Relaxed crystal structures

In2SnTe (P4/nmm), relaxed in r2SCAN+rVV10:
{"group": "P4/nmm", "origin": 2, "cell": {"a": 4.389, "c": 12.303}, "sites": [["In", "4f", 0.75, 0.25, 0.1242], ["Sn", "2c", 0.25, 0.25, 0.3659], ["Te", "2c", 0.25, 0.25, 0.6131]]}

In2SnTe (Cmcm), relaxed in r2SCAN+rVV10:
{"group": "Cmcm", "cell": {"a": 4.433, "b": 23.439, "c": 4.429}, "sites": [["In", "4c", 0, 0.9449, 0.25], ["In", "4c", 0, 0.5537, 0.25], ["Sn", "4c", 0, 0.1801, 0.25], ["Te", "4c", 0, 0.3089, 0.25]]}

In2SnTe (Cmcm), relaxed in r2SCAN+rVV10:
{"group": "Cmcm", "cell": {"a": 4.417, "b": 23.836, "c": 4.406}, "sites": [["In", "4c", 0, 0.4443, 0.25], ["In", "4c", 0, 0.0503, 0.25], ["Sn", "4c", 0, 0.1808, 0.25], ["Te", "4c", 0, 0.311, 0.25]]}
